Relaxed surfaces of Mn5Pt5Sb4 (I-4)

Miller indices refer to the conventional cell with roughly a = 9.7 Å, c = 6.2 Å. A slab's termination, or an adsorbate's site, needn't be the most stable one. Unless it was free, the lattice is the bulk crystal's, which may come from another functional.

A (110) slab (20 Mn, 20 Pt and 16 Sb atoms), relaxed in r2SCAN:
56
Lattice="6.2614 0 0 0 13.7883 0 0 0 28.0683" pbc="T T F"
Sb 6.008 8.003 7.872
Sb 3.577 1.565 8.083
Pt 4.605 13.062 8.713
Pt 1.326 6.036 8.786
Sb 3.019 11.043 8.951
Sb 6.136 3.905 9.144
Mn 3.134 4.194 9.195
Mn 6.207 10.97 9.186
Pt 1.79 8.755 9.312
Pt 1.672 2.102 9.911
Pt 4.545 8.996 9.925
Mn 0.005 0.061 10.477
Mn 3.071 6.833 10.554
Mn 3.098 13.78 10.639
Mn 6.135 6.934 10.652
Pt 1.503 11.728 11.18
Pt 4.657 4.821 11.276
Mn 0.02 2.701 11.922
Mn 3.017 9.62 11.912
Sb 6.195 9.639 11.927
Sb 3.136 2.744 12.017
Pt 4.722 0.703 12.674
Pt 1.515 7.596 12.712
Mn 6.254 12.434 13.243
Mn 3.059 5.522 13.273
Sb 6.244 5.481 13.306
Sb 3.114 12.41 13.267
Pt 4.649 10.348 13.986
Pt 1.52 3.412 14.056
Sb 3.113 8.28 14.737
Mn 3.124 1.328 14.804
Sb 6.245 1.353 14.78
Mn 6.189 8.239 14.768
Pt 4.645 6.164 15.331
Pt 1.59 13.06 15.373
Sb 0.002 11.018 16.028
Sb 3.064 4.123 16.118
Mn 6.149 4.14 16.129
Mn 3.149 11.06 16.121
Pt 1.524 8.941 16.766
Pt 4.633 2.036 16.868
Mn 3 6.827 17.389
Mn 6.225 13.77 17.407
Mn 6.201 6.928 17.488
Mn 3.134 13.7 17.568
Pt 1.412 4.763 18.118
Pt 4.799 11.658 18.133
Pt 4.913 5.001 18.713
Mn 0.002 9.567 18.849
Mn 3.071 2.788 18.859
Sb 3.004 9.852 18.899
Sb 6.148 2.718 19.101
Pt 1.472 0.696 19.333
Pt 4.456 7.722 19.255
Sb 0.438 12.195 19.963
Sb 2.879 5.754 20.169

A (110) slab (20 Mn, 20 Pt and 16 Sb atoms), relaxed in r2SCAN with the first 22 atoms held:
56
Lattice="6.2614 0 0 0 13.7883 0 0 0 27.3215" pbc="T T F"
Sb 3.151 1.388 11.285
Sb 0.02 8.282 11.285
Mn 6.209 1.312 11.503
Mn 3.079 8.206 11.503
Pt 1.461 6.147 11.823
Pt 4.591 13.042 11.823
Sb 6.241 4.145 12.646
Sb 3.111 11.039 12.646
Mn 3.183 4.363 12.722
Mn 0.052 11.257 12.722
Pt 1.67 2.211 13.287
Pt 4.801 9.106 13.287
Mn 3.131 0 14.034
Mn 0 6.894 14.034
Pt 4.801 4.683 14.781
Pt 1.67 11.577 14.781
Mn 0.052 2.532 15.346
Mn 3.183 9.426 15.346
Sb 3.111 2.749 15.422
Sb 6.241 9.643 15.422
Pt 4.591 0.747 16.246
Pt 1.461 7.641 16.246
Mn 4.036 0.33 7.974
Mn 0.906 7.224 7.974
Pt 1.289 4.691 8.174
Pt 4.42 11.585 8.174
Sb 5.992 2.562 8.319
Sb 2.862 9.456 8.319
Mn 3.044 2.909 8.58
Mn 6.175 9.803 8.58
Pt 1.62 0.842 9.212
Pt 4.751 7.736 9.212
Sb 3.129 5.639 9.781
Sb 6.26 12.534 9.781
Mn 6.004 5.504 9.947
Mn 2.873 12.398 9.947
Pt 4.634 3.436 10.627
Pt 1.503 10.33 10.627
Mn 3.042 5.542 16.586
Mn 6.172 12.436 16.586
Sb 0.006 5.522 16.763
Sb 3.137 12.417 16.763
Pt 1.516 3.425 17.466
Pt 4.647 10.319 17.466
Sb 6.215 1.336 18.28
Mn 2.959 1.353 18.262
Sb 3.084 8.23 18.28
Mn 6.09 8.247 18.262
Pt 4.556 6.074 18.639
Pt 1.425 12.968 18.639
Mn 6.207 4.221 19.458
Mn 3.076 11.115 19.458
Sb 2.856 4.338 19.739
Sb 5.986 11.232 19.739
Pt 4.539 2.398 19.937
Pt 1.409 9.292 19.937
